Relaxed structures from a DFT study of the I2 stacking fault on (0001) in a random wurtzite Ga0.25Al0.75N alloy

They can include metastable forms and reference structures, such as a clean host or a free molecule. Learned potentials proposed many of the starting structures, and made any amorphous part.

The alloy (54 Al, 18 Ga and 72 N atoms), relaxed in r2SCAN:
144
Lattice="9.3759 -5.4132 0 0 10.8263 0 1.5626 -0.9022 15.1524" pbc="T T T"
Ga 6.246 -1.823 0.297
Al 9.399 -1.811 0.31
Al 1.558 0.898 0.297
Ga 4.67 0.91 0.279
Ga 7.823 0.913 0.31
Al 3.118 3.611 0.287
Al 6.247 3.627 0.273
Al 9.386 3.626 0.291
Al 1.581 6.308 0.306
Al 4.683 6.308 0.284
Al 7.812 6.311 0.295
Al 3.106 9.011 0.287
N 7.811 -4.463 2.189
N 6.284 -1.816 2.24
N 9.391 -1.806 2.206
N 1.555 0.895 2.198
N 4.646 0.922 2.22
N 7.854 0.883 2.249
N 3.115 3.604 2.19
N 6.214 3.64 2.163
N 9.414 3.589 2.185
N 1.574 6.301 2.208
N 4.686 6.323 2.19
N 3.083 8.991 2.18
Al 9.378 -3.604 2.808
Al 1.564 -0.902 2.81
Ga 4.67 -0.915 2.832
Al 7.837 -0.913 2.821
Al 3.096 1.812 2.81
Ga 6.255 1.815 2.827
Al 9.403 1.804 2.817
Al 1.567 4.506 2.812
Al 4.665 4.521 2.784
Ga 7.822 4.518 2.81
Al 3.125 7.208 2.81
Al 6.243 7.214 2.811
N 6.245 -3.563 4.711
N 9.371 -3.613 4.723
N 7.863 -0.922 4.718
N 3.075 1.776 4.711
N 9.392 1.809 4.728
N 1.564 4.504 4.724
N 4.638 4.534 4.683
N 3.122 7.216 4.727
N 1.565 9.92 4.721
N 4.641 -0.924 4.78
N 6.294 1.83 4.769
N 7.857 4.499 4.763
Al 9.399 -5.406 5.345
Al 7.816 -2.708 5.332
Al 9.392 0.006 5.33
Al 1.55 2.705 5.341
Al 3.106 5.418 5.344
Ga 6.242 5.416 5.345
Al 1.569 8.125 5.347
Al 3.105 -0.002 5.362
Ga 6.258 -0.018 5.368
Ga 4.668 2.706 5.356
Al 7.846 2.712 5.363
Al 4.677 8.108 5.359
N 9.427 -5.424 7.244
N 7.769 -2.682 7.227
N 9.414 0.032 7.224
N 1.603 2.68 7.245
N 3.128 0 7.27
N 6.212 -0.023 7.322
N 4.687 2.698 7.316
N 7.818 2.761 7.257
N 3.121 5.408 7.257
N 6.202 5.386 7.302
N 1.571 8.128 7.263
N 4.681 8.11 7.263
Al 3.132 -1.801 7.875
Al 6.23 -1.817 7.9
Ga 9.382 -1.801 7.877
Al 1.579 0.897 7.889
Al 4.675 0.899 7.906
Ga 7.814 0.917 7.897
Al 3.13 3.608 7.88
Al 6.246 3.598 7.897
Al 9.386 3.618 7.879
Al 1.574 6.327 7.868
Al 4.67 6.318 7.879
Ga 7.817 6.309 7.877
N 7.854 -4.484 9.821
N 3.164 -1.781 9.767
N 6.255 -1.806 9.801
N 9.377 -1.805 9.836
N 1.568 0.895 9.791
N 4.691 0.896 9.803
N 7.811 0.905 9.85
N 3.129 3.56 9.769
N 6.247 3.564 9.79
N 9.332 3.637 9.77
N 1.523 6.299 9.757
N 4.685 6.359 9.764
Al 9.385 -5.409 10.404
Al 4.691 -2.696 10.406
Al 7.81 -2.699 10.413
Al 3.132 0.002 10.394
Al 6.246 -0.004 10.408
Al 9.368 0 10.404
Al 1.569 2.695 10.391
Al 4.687 2.691 10.404
Al 7.811 2.712 10.416
Ga 3.122 5.401 10.405
Ga 6.252 5.41 10.416
Ga 1.559 8.136 10.4
N 7.77 -2.735 12.305
N 3.166 -0.025 12.287
N 6.247 -0.004 12.314
N 9.346 0.031 12.288
N 1.611 2.723 12.278
N 4.694 2.703 12.308
N 7.809 2.719 12.318
N 3.166 5.392 12.348
N 9.341 5.395 12.298
N 4.679 8.11 12.307
N 1.563 8.175 12.345
N 6.241 5.406 12.367
Al 3.14 -1.799 12.928
Al 6.236 -1.808 12.908
Ga 9.376 -1.808 12.914
Ga 1.57 0.892 12.931
Al 4.689 0.904 12.908
Al 7.8 0.914 12.904
Al 3.145 3.601 12.935
Al 6.244 3.603 12.93
Al 9.363 3.616 12.936
Ga 1.57 6.325 12.943
Al 4.695 6.321 12.942
Al 7.806 6.304 12.923
N 3.128 -1.794 14.828
N 6.21 -1.83 14.8
N 9.418 -1.828 14.85
N 4.633 0.93 14.804
N 7.815 0.944 14.797
N 3.126 3.611 14.837
N 6.238 3.604 14.832
N 9.382 3.612 14.839
N 4.69 6.312 14.84
N 7.814 6.259 14.815
N 1.56 0.9 14.883
N 1.615 6.342 14.879

The alloy (54 Al, 18 Ga and 72 N atoms), relaxed in r2SCAN:
144
Lattice="9.3759 -5.4132 0 0 10.8263 0 -1.5626 -0.9022 15.1518" pbc="T T T"
Al 7.81 -4.519 0.294
Al 3.109 -1.811 0.286
Ga 6.249 -1.828 0.299
Al 1.561 0.901 0.298
Ga 4.673 0.911 0.276
Ga 7.822 0.911 0.315
Al 0.02 3.602 0.31
Al 3.12 3.615 0.288
Al 6.248 3.624 0.274
Al 1.578 6.312 0.302
Al 4.684 6.306 0.286
Al 0.007 9.039 0.292
N 7.809 -4.472 2.187
N 3.088 -1.822 2.179
N 6.289 -1.829 2.241
N 1.562 0.903 2.202
N 4.651 0.922 2.215
N 0.009 3.605 2.205
N 3.118 3.616 2.192
N 6.217 3.631 2.163
N 1.571 6.311 2.201
N 4.685 6.32 2.193
N 0.033 9.001 2.186
N 7.851 0.878 2.257
Al 6.245 -3.624 2.822
Al 1.559 -0.898 2.802
Ga 4.683 -0.914 2.828
Al 7.833 -0.919 2.835
Al -0.001 1.804 2.798
Al 3.107 1.822 2.803
Ga 6.253 1.813 2.844
Al 1.558 4.515 2.792
Al 4.676 4.519 2.794
Ga 7.818 4.513 2.822
Al 0.022 7.216 2.823
Al 3.124 7.218 2.795
N 6.242 -3.621 4.733
N 1.519 -0.918 4.705
N 7.815 -0.914 4.741
N -0.046 1.77 4.703
N 3.164 1.833 4.699
N 1.514 4.538 4.688
N 4.729 4.498 4.699
N -0.001 7.22 4.737
N 3.125 7.273 4.7
N 4.732 -0.919 4.776
N 6.26 1.807 4.799
N 7.813 4.499 4.782
Al 4.691 -2.712 5.345
Al 7.804 -2.719 5.342
Ga 1.546 2.705 5.343
Ga 3.124 5.421 5.33
Al 6.258 5.411 5.348
Al 1.557 8.124 5.343
Al -0.007 -0.006 5.356
Ga 3.119 -0.003 5.353
Al 6.27 0 5.357
Al 4.7 2.721 5.351
Al 7.824 2.704 5.375
Al -0.017 5.42 5.351
N 4.646 -2.685 7.237
N 7.857 -2.74 7.246
N 6.292 0.028 7.246
N 4.683 2.765 7.248
N 6.295 5.396 7.246
N 0.01 -0.002 7.266
N 3.081 -0.016 7.31
N 1.564 2.698 7.306
N 7.825 2.711 7.283
N -0.001 5.409 7.261
N 3.08 5.389 7.29
N 1.56 8.119 7.251
Al 7.83 -4.523 7.884
Al 3.107 -1.811 7.896
Ga 6.26 -1.808 7.884
Al 1.549 0.902 7.905
Ga 4.686 0.919 7.891
Al 7.829 0.911 7.881
Al 0.006 3.606 7.877
Al 3.117 3.603 7.893
Al 6.256 3.613 7.879
Al 1.548 6.323 7.871
Ga 4.69 6.308 7.882
Al 0.011 9.026 7.877
N 7.818 -4.522 9.788
N 3.13 -1.803 9.798
N 6.253 -1.808 9.841
N 1.564 0.897 9.802
N 4.683 0.906 9.846
N 7.776 0.885 9.767
N 0.004 3.559 9.767
N 3.119 3.565 9.786
N 6.204 3.635 9.771
N 4.727 6.341 9.824
N 1.56 6.362 9.759
N 0.041 9.046 9.769
Al 4.684 -2.699 10.412
Al 7.821 -2.72 10.391
Al 0.007 0.002 10.395
Al 3.12 -0.003 10.408
Al 6.242 -0.001 10.403
Al 1.561 2.692 10.404
Al 4.683 2.712 10.415
Ga 7.81 2.723 10.4
Ga 0 5.4 10.406
Ga 3.124 5.411 10.416
Al 6.259 5.416 10.403
Al 1.567 8.132 10.406
N 4.645 -2.735 12.304
N 7.862 -2.691 12.278
N 0.041 -0.024 12.289
N 3.121 -0.004 12.313
N 6.22 0.03 12.287
N 1.568 2.704 12.308
N 4.683 2.719 12.316
N 7.814 2.763 12.345
N 0.042 5.393 12.349
N 6.217 5.395 12.297
N 1.554 8.111 12.308
N 3.115 5.406 12.366
Ga 7.821 -4.522 12.932
Al 3.112 -1.808 12.908
Ga 6.25 -1.808 12.913
Al 1.564 0.905 12.909
Al 4.675 0.914 12.903
Ga 7.819 0.911 12.941
Al 0.02 3.601 12.936
Al 3.119 3.603 12.93
Al 6.237 3.615 12.935
Al 1.57 6.322 12.943
Al 4.68 6.304 12.921
Al 0.014 9.028 12.929
N 3.088 -1.831 14.799
N 6.291 -1.828 14.849
N 1.509 0.933 14.806
N 4.692 0.943 14.794
N 0 3.612 14.839
N 3.115 3.604 14.832
N 6.255 3.61 14.836
N 1.566 6.314 14.842
N 4.688 6.257 14.813
N 0.002 9.033 14.83
N 7.81 -4.515 14.885
N -1.514 6.342 14.878

The alloy (54 Al, 18 Ga and 72 N atoms), relaxed in r2SCAN:
144
Lattice="9.3759 -5.4132 0 0 10.8263 0 0 1.8044 15.1521" pbc="T T T"
Ga 6.246 -1.825 0.3
Al 1.559 0.899 0.297
Ga 4.67 0.913 0.277
Ga 7.823 0.91 0.311
Al 0.019 3.601 0.311
Al 3.119 3.613 0.29
Al 6.249 3.625 0.273
Al 1.578 6.308 0.301
Al 4.684 6.307 0.283
Al 7.814 6.309 0.293
Al 0.01 9.039 0.296
Al 3.107 9.016 0.286
N 6.281 -1.822 2.244
N 1.557 0.897 2.199
N 4.645 0.93 2.216
N 7.853 0.877 2.25
N 0.006 3.605 2.207
N 3.119 3.611 2.196
N 6.22 3.634 2.162
N 1.569 6.299 2.199
N 4.687 6.323 2.19
N 7.816 6.357 2.185
N 0.037 9.001 2.193
N 3.086 9.001 2.18
Ga 4.674 -0.905 2.83
Al 7.829 -0.916 2.835
Al 0.004 1.806 2.807
Al 3.096 1.817 2.811
Ga 6.256 1.812 2.831
Al 1.559 4.505 2.803
Al 4.677 4.521 2.787
Ga 7.821 4.518 2.821
Al 0.026 7.212 2.818
Al 3.12 7.212 2.786
Al 6.25 7.206 2.811
Al 1.563 9.928 2.815
N 9.374 -3.618 4.72
N 7.811 -0.908 4.743
N 3.074 1.788 4.712
N 1.518 4.48 4.706
N 4.73 4.534 4.687
N 0.007 7.213 4.73
N 3.081 7.244 4.684
N 6.291 7.198 4.711
N 1.558 9.928 4.73
N 4.683 -0.85 4.778
N 6.297 1.791 4.778
N 7.824 4.51 4.783
Al 7.827 -2.711 5.339
Al 9.371 -0.004 5.343
Al 1.544 2.7 5.349
Ga 3.114 5.409 5.338
Al 6.264 5.418 5.349
Al 1.55 8.129 5.346
Ga 4.687 8.116 5.349
Al 3.107 0.008 5.359
Al 6.262 0 5.36
Ga 4.679 2.701 5.352
Al 7.838 2.709 5.353
Al 0.007 10.832 5.357
N 7.86 -2.725 7.239
N 6.212 0.024 7.249
N 7.857 2.735 7.242
N 0.045 5.384 7.246
N 6.246 5.465 7.246
N 3.116 0 7.263
N 1.567 2.703 7.259
N 4.642 2.688 7.309
N 3.128 5.402 7.303
N 1.564 8.116 7.258
N 4.643 8.089 7.305
N 0.008 10.834 7.27
Ga 6.255 -1.814 7.883
Al 1.567 0.908 7.878
Al 4.668 0.895 7.9
Ga 7.826 0.902 7.888
Al 0.015 3.599 7.882
Al 3.109 3.607 7.901
Ga 6.249 3.621 7.891
Al 1.572 6.314 7.876
Al 4.681 6.303 7.897
Al 7.817 6.319 7.875
Al 0.017 9.034 7.875
Al 3.111 9.029 7.876
N 6.291 -1.779 9.826
N 1.601 0.928 9.77
N 4.692 0.904 9.801
N 7.817 0.901 9.844
N 0.004 3.6 9.786
N 3.126 3.604 9.8
N 6.246 3.612 9.846
N 9.339 3.593 9.763
N 1.568 6.267 9.766
N 4.683 6.27 9.79
N 7.766 6.342 9.768
N 3.123 9.069 9.763
Al 7.822 -2.704 10.403
Al 3.128 0.013 10.406
Al 6.247 0.008 10.412
Al 1.569 2.71 10.394
Al 4.682 2.705 10.408
Al 7.806 2.708 10.403
Al 0.009 5.401 10.39
Al 3.124 5.398 10.404
Al 6.247 5.417 10.416
Ga 9.371 5.431 10.4
Ga 1.562 8.108 10.406
Ga 4.688 8.117 10.417
N 7.78 -2.726 12.297
N 3.116 -0.009 12.308
N 6.207 -0.028 12.304
N 1.604 2.682 12.288
N 4.683 2.704 12.313
N 7.783 2.737 12.288
N 0.05 5.429 12.277
N 3.131 5.41 12.308
N 6.246 5.426 12.317
N 1.604 8.099 12.349
N 0 10.882 12.345
N 4.678 8.112 12.368
Al 6.243 -1.815 12.922
Al 1.577 0.908 12.929
Al 4.674 0.899 12.908
Ga 7.813 0.898 12.912
Ga 0.008 3.598 12.931
Al 3.126 3.612 12.909
Al 6.238 3.621 12.903
Al 1.582 6.306 12.937
Al 4.681 6.309 12.931
Al 7.8 6.322 12.936
Ga 0.006 9.032 12.942
Al 3.132 9.029 12.943
N 1.564 0.913 14.829
N 4.649 0.878 14.8
N 7.854 0.877 14.848
N 3.07 3.639 14.805
N 6.254 3.65 14.795
N 1.563 6.316 14.839
N 4.677 6.31 14.833
N 7.82 6.317 14.838
N 3.128 9.02 14.842
N 6.252 8.965 14.814
N 9.374 -1.807 14.882
N 0.05 9.05 14.879

The alloy (54 Al, 18 Ga and 72 N atoms), relaxed in r2SCAN:
144
Lattice="9.3759 -5.4132 0 0 10.8263 0 -1.5626 0.9022 15.1517" pbc="T T T"
Ga 6.248 -1.825 0.299
Al 1.557 0.899 0.299
Ga 4.672 0.91 0.282
Ga 7.823 0.913 0.313
Al 0.021 3.603 0.314
Al 3.117 3.614 0.292
Al 6.249 3.626 0.271
Al 1.578 6.311 0.303
Al 4.683 6.307 0.29
Al 7.814 6.31 0.295
Al 0.008 9.041 0.295
Al 3.106 9.013 0.287
N 7.818 -4.467 2.187
N 6.288 -1.822 2.241
N 1.554 0.898 2.199
N 4.647 0.919 2.223
N 0.009 3.609 2.211
N 3.114 3.612 2.197
N 6.219 3.634 2.158
N 1.569 6.308 2.2
N 4.687 6.321 2.2
N 0.034 9.005 2.19
N 3.083 8.997 2.18
N 7.852 0.883 2.254
Al 1.561 -0.898 2.812
Ga 4.676 -0.92 2.831
Al 7.833 -0.911 2.834
Al 0.003 1.81 2.812
Al 3.097 1.814 2.806
Ga 6.251 1.815 2.837
Al 1.559 4.517 2.807
Al 4.676 4.514 2.789
Ga 7.817 4.52 2.821
Al 0.024 7.22 2.819
Al 3.12 7.211 2.801
Al 6.254 7.208 2.814
N 6.295 -3.598 4.707
N 1.556 -0.899 4.714
N 7.819 -0.897 4.73
N -0.001 1.806 4.719
N 3.079 1.78 4.692
N 1.517 4.542 4.702
N 4.724 4.481 4.681
N 0.006 7.231 4.719
N 3.087 7.236 4.7
N 4.688 -0.959 4.772
N 6.288 1.824 4.779
N 7.821 4.517 4.772
Al 7.825 -4.506 5.343
Al 6.275 -1.813 5.327
Al 1.545 0.894 5.331
Al 7.839 0.902 5.331
Al -0.005 3.605 5.33
Ga 3.109 3.613 5.332
Al 6.263 3.618 5.349
Al 1.554 6.325 5.329
Ga 4.689 6.317 5.328
Al 0.006 9.023 5.334
Al 3.104 9.02 5.334
Ga 4.679 0.895 5.354
N 6.304 -1.834 7.221
N 1.555 0.905 7.244
N 7.869 0.925 7.235
N 0.004 3.6 7.243
N 6.285 3.635 7.246
N 1.566 6.322 7.244
N 0.001 9.028 7.244
N 3.079 9.045 7.234
N 7.817 -4.513 7.255
N 4.647 0.882 7.297
N 3.076 3.63 7.284
N 4.678 6.267 7.28
Ga 4.685 -2.701 7.864
Al 7.835 -2.721 7.875
Al 0.003 -0.002 7.859
Al 3.095 -0.003 7.889
Ga 6.275 -0.003 7.881
Al 1.548 2.697 7.877
Ga 4.685 2.726 7.898
Al 7.825 2.713 7.853
Al 0.019 5.401 7.855
Al 3.106 5.416 7.881
Al 6.257 5.42 7.874
Al 1.55 8.123 7.854
N 7.771 2.685 9.749
N 1.562 8.165 9.747
N 4.728 -2.673 9.817
N 7.822 -2.718 9.786
N 0.04 0.022 9.759
N 3.126 0.004 9.798
N 6.26 -0.003 9.847
N 1.567 2.695 9.787
N 0.011 5.352 9.754
N 3.115 5.371 9.782
N 6.201 5.444 9.771
N 4.682 2.712 9.858
Al 6.258 -3.601 10.407
Al 1.565 -0.893 10.409
Al 4.685 -0.89 10.417
Al 7.825 -0.918 10.397
Al 0.01 1.803 10.399
Al 3.119 1.801 10.419
Al 6.242 1.803 10.412
Al 1.564 4.489 10.408
Al 4.681 4.519 10.422
Ga 7.808 4.525 10.394
Ga -0.001 7.199 10.391
Ga 3.127 7.218 10.413
N 4.644 -0.929 12.309
N 7.864 -0.886 12.282
N 0.043 1.779 12.291
N 3.119 1.801 12.321
N 6.22 1.836 12.294
N 1.569 4.506 12.311
N 4.681 4.526 12.322
N 7.813 4.566 12.341
N 0.042 7.195 12.34
N 6.216 7.202 12.3
N 1.553 9.913 12.309
N 3.115 7.211 12.365
Ga 7.822 -2.717 12.933
Al 0.013 0.004 12.929
Al 3.11 -0.005 12.911
Ga 6.251 -0.004 12.915
Al 1.563 2.709 12.916
Al 4.674 2.719 12.906
Ga 7.822 2.717 12.94
Al 0.02 5.406 12.937
Al 3.117 5.409 12.933
Al 6.238 5.421 12.934
Al 1.569 8.124 12.941
Al 4.679 8.109 12.924
N 0.001 0.011 14.829
N 3.085 -0.027 14.803
N 1.508 2.736 14.811
N 4.69 2.747 14.797
N 0 5.417 14.839
N 3.113 5.409 14.835
N 6.257 5.416 14.836
N 1.565 8.117 14.841
N 4.688 8.062 14.817
N 7.811 -2.708 14.884
N 6.293 -0.023 14.851
N -1.512 8.149 14.878

The alloy (54 Al, 18 Ga and 72 N atoms), relaxed in r2SCAN:
144
Lattice="9.3759 -5.4132 0 0 10.8263 0 0 -1.8044 15.1517" pbc="T T T"
Al 7.814 -4.517 0.297
Al 3.105 -1.813 0.286
Ga 6.248 -1.825 0.3
Al 1.558 0.898 0.299
Ga 4.671 0.91 0.281
Ga 7.823 0.912 0.313
Al 0.021 3.604 0.315
Al 3.118 3.614 0.291
Al 6.249 3.626 0.272
Al 1.578 6.311 0.302
Al 4.683 6.308 0.289
Al 0.009 9.04 0.296
N 7.818 -4.468 2.189
N 3.082 -1.828 2.178
N 6.287 -1.821 2.242
N 1.555 0.896 2.199
N 4.645 0.92 2.221
N 0.01 3.611 2.213
N 3.117 3.613 2.196
N 6.218 3.634 2.158
N 1.568 6.308 2.199
N 4.687 6.323 2.199
N 0.034 9.004 2.192
N 7.851 0.881 2.254
Al 6.253 -3.617 2.814
Al 1.562 -0.9 2.816
Ga 4.673 -0.918 2.832
Al 7.831 -0.913 2.837
Al 0.006 1.81 2.808
Al 3.097 1.816 2.806
Ga 6.25 1.813 2.834
Al 1.563 4.517 2.805
Al 4.677 4.517 2.791
Ga 7.817 4.515 2.822
Al 0.023 7.218 2.819
Al 3.119 7.214 2.799
N 6.298 -3.595 4.707
N 1.556 -0.903 4.721
N 7.815 -0.902 4.737
N 0.004 1.808 4.712
N 3.076 1.785 4.693
N 1.527 4.544 4.7
N 4.727 4.491 4.685
N 0.003 7.228 4.719
N 3.084 7.241 4.696
N 4.683 -0.953 4.772
N 6.285 1.819 4.772
N 7.819 4.509 4.774
Al 7.832 -4.509 5.322
Al 3.106 -1.807 5.345
Al 6.264 -1.812 5.332
Al 1.544 0.891 5.331
Al 7.833 0.9 5.332
Al 0.003 3.609 5.32
Ga 3.117 3.616 5.341
Al 6.258 3.61 5.348
Al 1.553 6.327 5.325
Ga 4.688 6.33 5.328
Al 0.005 9.017 5.341
Ga 4.675 0.9 5.357
N 7.865 -4.538 7.217
N 6.217 -1.829 7.23
N 1.561 0.894 7.243
N 7.857 0.919 7.235
N 0.054 3.629 7.224
N 6.239 3.561 7.244
N 1.566 6.322 7.237
N 3.116 -1.801 7.253
N 4.635 0.925 7.304
N 3.128 3.618 7.304
N 4.649 6.342 7.282
N 0.005 9.013 7.254
Al 0.016 5.416 7.85
Al 4.669 -2.695 7.884
Ga 7.832 -2.707 7.871
Al 0.018 -0.018 7.872
Al 3.106 -0.008 7.884
Ga 6.252 0.009 7.882
Al 1.573 2.692 7.863
Al 4.679 2.711 7.893
Al 7.815 2.707 7.862
Al 3.111 5.424 7.869
Ga 6.255 5.41 7.869
Al 1.566 8.117 7.862
N 9.335 -0.022 9.746
N 4.693 -2.695 9.795
N 7.819 -2.709 9.838
N 0.006 -0.013 9.784
N 3.127 -0.009 9.793
N 6.247 0.002 9.846
N 1.568 2.645 9.76
N 4.682 2.666 9.79
N 7.762 2.735 9.762
N 6.292 5.444 9.82
N 3.123 5.464 9.759
N 1.602 8.143 9.761
Al 6.248 -3.597 10.414
Al 1.57 -0.903 10.4
Al 4.683 -0.901 10.418
Al 7.805 -0.904 10.407
Al 0.007 1.787 10.396
Al 3.125 1.785 10.411
Al 6.245 1.809 10.42
Ga 9.37 1.818 10.39
Ga 1.561 4.493 10.395
Ga 4.689 4.513 10.417
Al 7.821 4.514 10.407
Al 3.131 7.234 10.41
N 6.207 -3.636 12.307
N 1.604 -0.927 12.292
N 4.683 -0.905 12.32
N 7.783 -0.872 12.29
N 0.049 1.819 12.281
N 3.131 1.8 12.312
N 6.246 1.816 12.32
N 1.604 4.488 12.343
N 7.779 4.492 12.3
N 3.117 7.209 12.31
N 0 7.272 12.339
N 4.679 4.504 12.368
Al 4.674 -2.71 12.911
Ga 7.813 -2.711 12.914
Ga 0.007 -0.011 12.934
Al 3.126 0.002 12.915
Al 6.238 0.012 12.906
Al 1.582 2.699 12.937
Al 4.681 2.702 12.932
Al 7.801 2.712 12.935
Ga 0.008 5.423 12.939
Al 3.132 5.419 12.941
Al 6.243 5.402 12.924
Al 1.575 8.124 12.928
N 4.648 -2.733 14.802
N 3.07 0.03 14.81
N 6.253 0.041 14.797
N 1.562 2.71 14.84
N 4.676 2.703 14.834
N 7.82 2.709 14.837
N 3.128 5.411 14.841
N 6.252 5.356 14.817
N 1.563 8.13 14.828
N 9.374 -5.414 14.886
N 7.855 -2.73 14.85
N 0.049 5.442 14.877

The alloy (54 Al, 18 Ga and 72 N atoms), relaxed in r2SCAN:
144
Lattice="9.3759 -5.4132 0 0 10.8263 0 1.5626 0.9022 15.1514" pbc="T T T"
Ga 6.248 -1.825 0.299
Al 9.397 -1.81 0.315
Al 1.558 0.899 0.298
Ga 4.671 0.91 0.28
Ga 7.822 0.912 0.315
Al 3.119 3.614 0.291
Al 6.248 3.626 0.272
Al 9.384 3.627 0.296
Al 1.578 6.311 0.303
Al 4.684 6.308 0.289
Al 7.813 6.309 0.297
Al 3.106 9.013 0.285
N 6.287 -1.821 2.241
N 9.386 -1.805 2.214
N 1.556 0.897 2.199
N 4.646 0.921 2.221
N 3.117 3.611 2.196
N 6.216 3.635 2.158
N 9.41 3.59 2.193
N 1.569 6.308 2.201
N 4.689 6.324 2.198
N 7.816 6.358 2.189
N 3.084 8.998 2.178
N 7.85 0.882 2.256
Al 9.38 -3.607 2.809
Ga 4.674 -0.916 2.831
Al 7.831 -0.914 2.834
Al 3.098 1.815 2.809
Ga 6.249 1.816 2.835
Al 9.399 1.803 2.822
Al 1.563 4.516 2.805
Al 4.675 4.518 2.791
Ga 7.815 4.516 2.821
Al 3.122 7.214 2.799
Al 6.253 7.211 2.816
Al 1.564 9.927 2.812
N 9.375 -3.615 4.714
N 7.818 -0.904 4.732
N 3.08 1.779 4.698
N 9.378 1.809 4.726
N 1.527 4.54 4.699
N 4.721 4.494 4.683
N 3.091 7.241 4.696
N 6.296 7.237 4.71
N 1.559 9.923 4.714
N 4.684 -0.949 4.77
N 6.285 1.828 4.774
N 7.817 4.508 4.771
Al 6.265 -1.804 5.336
Al 9.379 -1.812 5.311
Al 1.545 0.89 5.333
Al 7.828 0.895 5.329
Ga 3.116 3.611 5.343
Al 9.383 3.605 5.329
Al 1.56 6.324 5.319
Ga 4.692 6.328 5.339
Al 7.822 6.313 5.33
Al 3.106 9.021 5.34
Ga 4.683 0.902 5.368
Al 6.253 3.619 5.35
N 6.216 -1.78 7.236
N 9.43 -1.838 7.208
N 1.563 0.894 7.247
N 7.78 0.875 7.228
N 6.197 3.635 7.245
N 9.416 3.626 7.232
N 1.616 6.338 7.225
N 7.805 6.265 7.231
N 3.121 9.031 7.247
N 4.682 0.911 7.323
N 3.127 3.607 7.303
N 4.69 6.328 7.303
Ga 7.815 -2.713 7.857
Al 3.12 -0.002 7.873
Al 6.241 -0.001 7.889
Ga 9.396 -0.006 7.865
Al 1.577 2.685 7.878
Al 4.684 2.711 7.9
Ga 7.807 2.716 7.869
Al 3.136 5.411 7.875
Al 6.243 5.413 7.878
Al 9.375 5.413 7.86
Al 1.573 8.123 7.854
Al 4.678 8.138 7.861
N 1.518 8.098 9.749
N 7.854 -2.678 9.811
N 3.159 0.023 9.77
N 6.26 0.005 9.799
N 9.382 -0.005 9.834
N 1.566 2.692 9.789
N 4.696 2.702 9.805
N 7.805 2.708 9.836
N 3.131 5.359 9.769
N 6.244 5.37 9.779
N 9.323 5.441 9.76
N 4.687 8.173 9.754
Al 9.381 -3.607 10.406
Al 4.693 -0.886 10.411
Al 7.813 -0.895 10.415
Al 3.134 1.806 10.403
Al 6.247 1.802 10.419
Al 9.364 1.801 10.403
Al 1.571 4.494 10.398
Al 4.689 4.496 10.414
Al 7.806 4.513 10.415
Ga 3.124 7.206 10.397
Ga 6.251 7.218 10.41
Ga 1.552 9.938 10.394
N 9.341 -3.628 12.299
N 4.68 -0.91 12.311
N 7.771 -0.931 12.306
N 3.167 1.781 12.294
N 6.248 1.801 12.321
N 9.344 1.835 12.287
N 1.612 4.526 12.283
N 4.695 4.509 12.315
N 7.808 4.523 12.317
N 3.167 7.198 12.344
N 1.561 9.979 12.342
N 6.241 7.211 12.363
Al 7.805 -2.719 12.923
Al 3.138 0.005 12.929
Al 6.238 -0.004 12.91
Ga 9.376 -0.004 12.915
Ga 1.569 2.696 12.934
Al 4.69 2.71 12.914
Al 7.801 2.719 12.906
Al 3.145 5.407 12.937
Al 6.245 5.409 12.932
Al 9.362 5.419 12.935
Ga 1.569 8.13 12.94
Al 4.696 8.126 12.941
N 3.126 0.01 14.829
N 6.212 -0.026 14.801
N 4.634 2.736 14.81
N 7.816 2.748 14.797
N 3.125 5.416 14.84
N 6.239 5.41 14.834
N 9.382 5.415 14.837
N 4.691 8.117 14.841
N 7.814 8.062 14.816
N 9.418 -0.023 14.851
N 1.56 2.705 14.886
N 1.612 8.148 14.878
